Relaxed structures: Pnma Pt2Ge3(100) on Fm-3m TiC(100)

4 cells of Pt2Ge3(100) on 9 of TiC(100), with [010] along [01-3]; the film is strained by +2.2% and −3.3% in the plane and +0.8% along its normal. The learned potential PET-MAD placed the film on the substrate, for up to three pairs of terminations. DFT then relaxed up to 6 Å on each side of the interface, with the rest of the substrate held and the rest of the film rigid, and the same atoms of each slab alone.

The interface (54 C, 48 Ge, 32 Pt and 54 Ti atoms), relaxed in r2SCAN+rVV10:
188
Lattice="3.0589 6.1178 0 -12.2356 3.0589 0 0 0 43.2" pbc="T T F"
C -0.001 0 7.539
C -9.178 3.059 7.539
C -6.119 3.059 7.539
C -3.06 3.059 7.539
C -0.001 3.059 7.539
C -9.178 6.118 7.539
C -6.119 6.118 7.539
C -3.06 6.118 7.539
C -0.001 6.118 7.539
Ti -4.59 1.53 7.64
Ti -1.531 1.53 7.64
Ti -10.708 4.589 7.64
Ti -7.649 4.589 7.64
Ti -4.59 4.589 7.64
Ti -1.531 4.589 7.64
Ti 1.528 4.589 7.64
Ti -7.649 7.648 7.64
Ti -4.59 7.648 7.64
Ti -0.001 0.002 9.729
C -4.59 1.529 9.712
C -1.531 1.529 9.712
Ti -9.178 3.061 9.729
Ti -6.119 3.061 9.729
Ti -3.06 3.061 9.729
Ti -0.001 3.061 9.729
C -10.708 4.588 9.712
C -7.649 4.588 9.712
C -4.59 4.588 9.712
C -1.531 4.588 9.712
C 1.528 4.588 9.712
Ti -9.178 6.12 9.729
Ti -6.119 6.12 9.729
Ti -3.06 6.12 9.729
Ti -0.001 6.12 9.729
C -7.649 7.647 9.712
C -4.59 7.647 9.712
Ti -4.589 1.532 11.873
Ti -1.53 1.532 11.873
C -9.177 3.058 11.866
C -6.118 3.058 11.866
C -3.059 3.058 11.866
C 0 3.058 11.866
Ti -10.707 4.591 11.873
Ti -7.648 4.591 11.873
Ti -4.589 4.591 11.873
Ti -1.53 4.591 11.873
Ti 1.528 4.591 11.873
C -9.177 6.117 11.866
C -6.118 6.117 11.866
C -3.059 6.117 11.866
C 0 6.117 11.866
C 3.059 6.117 11.866
Ti -7.648 7.65 11.873
Ti -4.589 7.65 11.873
C -4.594 1.53 14.038
C -1.533 1.527 14.031
Ti -9.175 3.06 14.034
Ti -6.121 3.06 14.032
Ti -3.065 3.063 14.027
Ti 0.003 3.057 14.024
C -10.708 4.589 14.033
C -7.65 4.587 14.04
C -4.593 4.591 14.03
C -1.535 4.588 14.037
C 1.527 4.588 14.029
Ti -9.18 6.118 14.029
Ti -6.113 6.118 14.032
Ti -3.067 6.12 14.03
Ti 0.001 6.117 14.023
Ti 3.057 6.116 14.024
C -7.649 7.648 14.04
C -4.591 7.647 14.043
Ti -4.592 1.526 16.161
Ti -1.539 1.531 16.153
C -9.178 3.059 16.214
C -6.124 3.055 16.21
C -3.064 3.058 16.196
C -0.013 3.059 16.189
Ti -10.71 4.588 16.175
Ti -7.65 4.586 16.171
Ti -4.593 4.592 16.182
Ti -1.532 4.59 16.15
Ti 1.518 4.585 16.171
C -9.181 6.117 16.198
C -6.124 6.122 16.201
C -3.058 6.117 16.211
C -0.008 6.111 16.192
C 3.056 6.118 16.194
Ti -7.645 7.652 16.161
Ti -4.593 7.65 16.201
C -1.576 1.532 18.33
Ti -3.052 3.037 18.275
Ti -9.178 3.076 18.34
Ti -6.106 3.051 18.3
Ti -0.069 3.062 18.275
C -10.734 4.586 18.319
C -4.593 4.57 18.287
C 1.515 4.595 18.305
Ti -9.153 6.113 18.27
Ti -6.176 6.134 18.298
Ti -3.016 6.113 18.296
Ti -0.011 6.135 18.298
Ti 3.052 6.115 18.256
C -4.575 1.507 18.358
C -7.682 4.6 18.352
C -1.542 4.576 18.383
C -7.652 7.637 18.365
C -4.597 7.663 18.387
Pt 1.783 4.648 20.32
Pt -4.727 4.686 20.293
Pt -11.046 4.667 20.367
Pt -4.238 7.688 20.454
Ge -1.067 2.762 21.003
Ge -6.692 5.941 21.043
Ge -0.053 5.993 21.241
Ge -8.881 3.345 21.256
Ge -5.226 2.706 21.614
Ge -8.814 8.906 21.716
Ge -3.417 5.808 21.928
Ge -10.175 6.095 22.093
Pt -2.896 1.903 22.597
Pt -1.44 4.609 22.743
Pt -6.839 7.739 22.795
Pt -8.121 5.047 22.88
Ge -0.918 0.626 23.699
Ge -6.234 3.58 23.758
Ge -4.729 6.638 23.837
Ge 0.585 3.607 23.902
Ge -9.767 3.669 24.344
Ge -1.376 6.749 24.286
Ge -2.979 3.652 24.473
Ge -8.332 6.827 24.584
Pt 0.465 1.691 25.515
Pt -6.412 1.767 25.509
Pt -4.916 4.774 25.543
Pt 1.968 4.963 25.51
Pt -2.401 1.461 25.735
Pt -7.755 4.52 25.735
Pt -0.872 4.52 25.735
Pt -6.225 7.579 25.735
Ge -4.353 2.6 26.788
Ge -9.707 5.659 26.788
Ge -2.824 5.659 26.788
Ge -8.177 8.718 26.788
Ge -7.934 2.686 27.468
Ge -1.051 2.686 27.468
Ge -6.404 5.745 27.468
Ge 0.478 5.745 27.468
Pt -11.264 4.535 28.435
Pt -4.381 4.535 28.435
Pt -9.735 7.594 28.435
Pt -2.852 7.594 28.435
Ge -9.3 3.37 29.442
Ge -2.417 3.37 29.442
Ge -7.77 6.429 29.442
Ge -0.888 6.429 29.442
Ge -0.5 0.317 30.058
Ge -5.853 3.376 30.058
Ge 1.03 3.376 30.058
Ge -4.324 6.435 30.058
Pt -2.47 1.466 31.042
Pt -7.823 4.525 31.042
Pt -0.94 4.525 31.042
Pt -6.293 7.584 31.042
Ge -4.509 2.641 32.041
Ge -9.862 5.7 32.041
Ge -2.98 5.7 32.041
Ge -8.333 8.759 32.041
Ge -7.795 2.576 32.732
Ge -0.913 2.576 32.732
Ge -6.266 5.635 32.732
Ge 0.617 5.635 32.732
Pt -11.222 4.494 33.805
Pt -4.339 4.494 33.805
Pt -9.692 7.553 33.805
Pt -2.81 7.553 33.805
Pt -3.011 1.76 33.922
Pt -8.364 4.819 33.922
Pt -1.482 4.819 33.922
Pt -6.835 7.878 33.922
Ge -1.015 0.567 35.052
Ge -6.368 3.626 35.052
Ge 0.515 3.626 35.052
Ge -4.839 6.685 35.052
Ge -9.73 3.581 35.698
Ge -2.848 3.581 35.698
Ge -8.201 6.64 35.698
Ge -1.319 6.64 35.698

The strained slab of Pnma Pt2Ge3(100) alone (48 Ge and 32 Pt atoms), relaxed in r2SCAN+rVV10:
80
Lattice="3.0589 6.1178 0 -12.2356 3.0589 0 0 0 28.8" pbc="T T F"
Pt 1.95 4.681 6.689
Pt -4.923 4.799 6.754
Pt 0.717 1.677 6.884
Ge 0.023 5.966 7.211
Ge -9.311 3.457 7.258
Ge -6.909 6.004 7.251
Ge -1.239 2.805 7.792
Ge -4.931 2.808 8.025
Pt -7.307 2.291 8.071
Ge -3.425 6.06 8.079
Ge -8.833 8.869 8.19
Ge -10.186 6.049 8.333
Pt -3.031 1.584 9.035
Pt -1.366 4.987 9.037
Pt -6.846 7.698 9.12
Pt -8.182 4.93 9.169
Ge -0.975 0.541 10.091
Ge -6.271 3.548 10.143
Ge 0.542 3.641 10.142
Ge -4.753 6.65 10.147
Ge -9.82 3.652 10.688
Ge -2.96 3.668 10.658
Ge -1.459 6.752 10.833
Ge -8.314 6.744 10.885
Pt 0.439 1.72 11.824
Pt -6.458 1.747 11.904
Pt -4.907 4.784 11.879
Pt 1.962 4.839 11.857
Pt -2.428 1.446 12.06
Pt -7.781 4.505 12.06
Pt -0.899 4.505 12.06
Pt -6.252 7.564 12.06
Ge -4.38 2.585 13.113
Ge -9.733 5.644 13.113
Ge -2.851 5.644 13.113
Ge -8.204 8.703 13.113
Ge -7.961 2.67 13.794
Ge -1.078 2.67 13.794
Ge -6.431 5.729 13.794
Ge 0.451 5.729 13.794
Pt -11.291 4.52 14.76
Pt -4.408 4.52 14.76
Pt -9.761 7.579 14.76
Pt -2.879 7.579 14.76
Ge -9.326 3.355 15.767
Ge -2.444 3.355 15.767
Ge -7.797 6.414 15.767
Ge -0.914 6.414 15.767
Ge -0.526 0.301 16.382
Ge -5.88 3.36 16.382
Ge 1.003 3.36 16.382
Ge -4.35 6.419 16.382
Pt -2.496 1.45 17.367
Pt -7.849 4.509 17.367
Pt -0.967 4.509 17.367
Pt -6.32 7.568 17.367
Ge -4.536 2.626 18.366
Ge -9.889 5.684 18.366
Ge -3.006 5.684 18.366
Ge -8.359 8.743 18.366
Ge -7.822 2.561 19.057
Ge -0.94 2.561 19.057
Ge -6.293 5.62 19.057
Ge 0.59 5.62 19.057
Pt -11.248 4.479 20.13
Pt -4.366 4.479 20.13
Pt -9.719 7.538 20.13
Pt -2.836 7.538 20.13
Pt -3.038 1.744 20.247
Pt -8.391 4.803 20.247
Pt -1.508 4.803 20.247
Pt -6.861 7.862 20.247
Ge -1.042 0.552 21.377
Ge -6.395 3.611 21.377
Ge 0.488 3.611 21.377
Ge -4.865 6.67 21.377
Ge -9.757 3.565 22.023
Ge -2.875 3.565 22.023
Ge -8.228 6.624 22.023
Ge -1.345 6.624 22.023

The interface (54 C, 48 Ge, 32 Pt and 54 Ti atoms), relaxed in r2SCAN+rVV10:
188
Lattice="3.0589 6.1178 0 -12.2356 3.0589 0 0 0 40.96" pbc="T T F"
C -0.001 0 6.624
C -9.178 3.059 6.624
C -6.119 3.059 6.624
C -3.06 3.059 6.624
C -0.001 3.059 6.624
C -9.178 6.118 6.624
C -6.119 6.118 6.624
C -3.06 6.118 6.624
C -0.001 6.118 6.624
Ti -4.59 1.53 6.725
Ti -1.531 1.53 6.725
Ti -10.708 4.589 6.725
Ti -7.649 4.589 6.725
Ti -4.59 4.589 6.725
Ti -1.531 4.589 6.725
Ti 1.528 4.589 6.725
Ti -7.649 7.648 6.725
Ti -4.59 7.648 6.725
Ti -0.001 0.002 8.814
C -4.59 1.529 8.797
C -1.531 1.529 8.797
Ti -9.178 3.061 8.814
Ti -6.119 3.061 8.814
Ti -3.06 3.061 8.814
Ti -0.001 3.061 8.814
C -10.708 4.588 8.797
C -7.649 4.588 8.797
C -4.59 4.588 8.797
C -1.531 4.588 8.797
C 1.528 4.588 8.797
Ti -9.178 6.12 8.814
Ti -6.119 6.12 8.814
Ti -3.06 6.12 8.814
Ti -0.001 6.12 8.814
C -7.649 7.647 8.797
C -4.59 7.647 8.797
Ti -4.589 1.532 10.958
Ti -1.53 1.532 10.958
C -9.177 3.058 10.95
C -6.118 3.058 10.95
C -3.059 3.058 10.95
C 0 3.058 10.95
Ti -10.707 4.591 10.958
Ti -7.648 4.591 10.958
Ti -4.589 4.591 10.958
Ti -1.53 4.591 10.958
Ti 1.528 4.591 10.958
C -9.177 6.117 10.95
C -6.118 6.117 10.95
C -3.059 6.117 10.95
C 0 6.117 10.95
C 3.059 6.117 10.95
Ti -7.648 7.65 10.958
Ti -4.589 7.65 10.958
C -4.596 1.534 13.121
C -1.532 1.531 13.12
Ti -9.177 3.056 13.106
Ti -6.117 3.059 13.107
Ti -3.062 3.062 13.095
Ti -0.002 3.062 13.091
C -10.703 4.586 13.124
C -7.643 4.587 13.136
C -4.59 4.589 13.131
C -1.533 4.59 13.109
C 1.529 4.587 13.107
Ti -9.176 6.12 13.094
Ti -6.119 6.12 13.107
Ti -3.063 6.119 13.103
Ti -0.003 6.119 13.098
C -7.647 7.648 13.125
C -4.596 7.65 13.139
Ti -9.174 9.175 13.098
Ti -4.586 1.526 15.231
Ti -1.528 1.525 15.215
Ti -10.718 4.582 15.221
Ti -7.643 4.579 15.232
Ti -4.586 4.591 15.238
Ti -1.527 4.594 15.217
Ti 1.519 4.598 15.211
Ti -4.596 7.645 15.246
Ti -7.654 7.651 15.241
C -0.003 0.011 15.28
C -9.176 3.061 15.322
C -6.121 3.062 15.319
C -3.058 3.056 15.282
C -0.002 3.056 15.274
C -9.176 6.11 15.266
C -6.12 6.117 15.319
C -3.069 6.125 15.287
C 0.001 6.126 15.278
Ti -3.003 3.075 17.297
Ti -0.003 3.116 17.316
Ti -9.228 6.122 17.256
Ti -3.062 6.09 17.314
Ti -0.001 6.064 17.337
Ti 3.016 6.125 17.319
C -4.589 1.527 17.432
Ti -9.163 3.067 17.365
Ti -6.096 3.077 17.357
C -1.534 4.595 17.393
C 1.529 4.599 17.386
Ti -6.153 6.107 17.354
C -1.527 1.536 17.546
C -10.706 4.607 17.513
C -7.678 7.659 17.477
C -7.622 4.584 17.595
C -4.565 4.594 17.554
C -4.624 7.654 17.602
Ge -4.732 1.381 19.305
Ge -8.444 7.515 19.288
Ge -1.515 1.343 19.538
Ge -3.691 4.485 19.473
Ge -10.456 4.632 19.456
Ge -5.118 7.475 19.589
Ge -7.149 4.423 19.683
Ge -0.025 4.307 19.786
Pt -11.931 3.229 20.786
Pt -3.273 6.484 20.82
Pt -5.184 3.167 20.862
Pt -10.101 6.575 20.879
Pt -8.93 3.284 20.972
Pt -2.008 3.283 21
Pt -7.117 6.543 21.03
Pt -0.309 6.482 21.023
Ge 0.022 2.38 22.056
Ge -5.287 5.371 22.082
Ge -7.073 2.362 22.336
Ge 1.442 5.437 22.34
Ge -1.805 5.208 22.703
Ge -8.637 5.291 22.685
Ge -3.341 2.245 22.818
Ge -7.16 8.35 22.832
Pt 0.072 0.449 23.72
Pt -5.313 3.452 23.748
Pt -3.803 6.421 23.749
Pt 1.534 3.361 23.759
Ge -1.937 1.515 24.747
Ge -7.29 4.574 24.747
Ge -0.407 4.574 24.747
Ge -5.76 7.633 24.747
Ge -5.376 1.511 25.359
Ge -10.729 4.57 25.359
Ge -3.846 4.57 25.359
Ge -9.199 7.629 25.359
Pt -8.762 3.411 26.366
Pt -1.879 3.411 26.366
Pt -7.232 6.47 26.366
Pt -0.35 6.47 26.366
Ge -6.736 2.205 27.334
Ge 0.146 2.205 27.334
Ge -5.207 5.264 27.334
Ge 1.676 5.264 27.334
Ge -3.437 2.29 28.013
Ge -8.79 5.349 28.013
Ge -1.908 5.349 28.013
Ge -7.261 8.408 28.013
Pt -0.035 0.371 29.068
Pt -5.388 3.43 29.068
Pt 1.495 3.43 29.068
Pt -3.858 6.489 29.068
Pt -8.25 3.128 29.29
Pt -1.367 3.128 29.29
Pt -6.72 6.187 29.29
Pt 0.162 6.187 29.29
Ge -10.209 4.266 30.328
Ge -3.326 4.266 30.328
Ge -8.679 7.324 30.328
Ge -1.797 7.324 30.328
Ge -1.54 1.286 31.017
Ge -6.893 4.345 31.017
Ge -0.01 4.345 31.017
Ge -5.364 7.404 31.017
Pt -11.763 3.144 31.997
Pt -4.88 3.144 31.997
Pt -10.233 6.203 31.997
Pt -3.351 6.203 31.997
Ge -2.895 2.032 32.973
Ge -8.248 5.091 32.973
Ge -1.366 5.091 32.973
Ge -6.719 8.15 32.973
Ge -6.255 1.92 33.7
Ge 0.628 1.92 33.7
Ge -4.726 4.979 33.7
Ge 2.157 4.979 33.7
Pt -8.198 3.145 34.341
Pt -1.316 3.145 34.341
Pt -6.669 6.204 34.341
Pt 0.214 6.204 34.341

The strained slab of Pnma Pt2Ge3(100) alone (48 Ge and 32 Pt atoms), relaxed in r2SCAN+rVV10:
80
Lattice="3.0589 6.1178 0 -12.2356 3.0589 0 0 0 28.8" pbc="T T F"
Ge -4.919 1.261 6.697
Ge -10.279 4.337 6.695
Ge -3.624 4.457 6.884
Ge -8.956 7.513 6.912
Ge 0.045 4.292 7.443
Ge -6.826 4.316 7.483
Ge -1.555 1.347 7.609
Ge -5.37 7.441 7.588
Pt -10.251 6.03 8.549
Pt -3.264 6.359 8.549
Pt -4.864 2.965 8.557
Pt -11.671 3.325 8.565
Pt -2.009 3.572 8.737
Pt -0.464 6.433 8.703
Pt -7.377 6.481 8.686
Pt -8.85 3.522 8.759
Ge -5.317 5.322 9.691
Ge 1.573 5.31 9.667
Ge -6.97 2.363 9.886
Ge -0.107 2.387 9.911
Ge -3.37 2.235 10.46
Ge -8.723 5.363 10.516
Ge -1.852 5.365 10.516
Ge -7.217 8.362 10.452
Pt -0.056 0.349 11.479
Pt -5.368 3.471 11.481
Pt 1.519 3.496 11.483
Pt -3.872 6.489 11.483
Ge -1.988 1.545 12.458
Ge -7.34 4.604 12.458
Ge -0.458 4.604 12.458
Ge -5.811 7.663 12.458
Ge -5.427 1.541 13.07
Ge -10.78 4.6 13.07
Ge -3.897 4.6 13.07
Ge -9.25 7.659 13.07
Pt -8.813 3.441 14.078
Pt -1.93 3.441 14.078
Pt -7.283 6.5 14.078
Pt -0.401 6.5 14.078
Ge -6.787 2.236 15.045
Ge 0.095 2.236 15.045
Ge -5.258 5.294 15.045
Ge 1.625 5.294 15.045
Ge -3.488 2.32 15.724
Ge -8.841 5.379 15.724
Ge -1.959 5.379 15.724
Ge -7.312 8.438 15.724
Pt -0.086 0.401 16.779
Pt -5.439 3.46 16.779
Pt 1.444 3.46 16.779
Pt -3.91 6.519 16.779
Pt -8.301 3.158 17.001
Pt -1.418 3.158 17.001
Pt -6.771 6.217 17.001
Pt 0.111 6.217 17.001
Ge -4.906 1.237 18.039
Ge -10.26 4.296 18.039
Ge -3.377 4.296 18.039
Ge -8.73 7.355 18.039
Ge -1.591 1.316 18.728
Ge -6.944 4.375 18.728
Ge -0.061 4.375 18.728
Ge -5.415 7.434 18.728
Pt -11.814 3.174 19.708
Pt -4.931 3.174 19.708
Pt -10.284 6.233 19.708
Pt -3.402 6.233 19.708
Ge -2.946 2.062 20.684
Ge -8.299 5.121 20.684
Ge -1.417 5.121 20.684
Ge -6.77 8.18 20.684
Ge -6.306 1.95 21.411
Ge 0.577 1.95 21.411
Ge -4.777 5.009 21.411
Ge 2.106 5.009 21.411
Pt -8.249 3.175 22.052
Pt -1.367 3.175 22.052
Pt -6.72 6.234 22.052
Pt 0.163 6.234 22.052
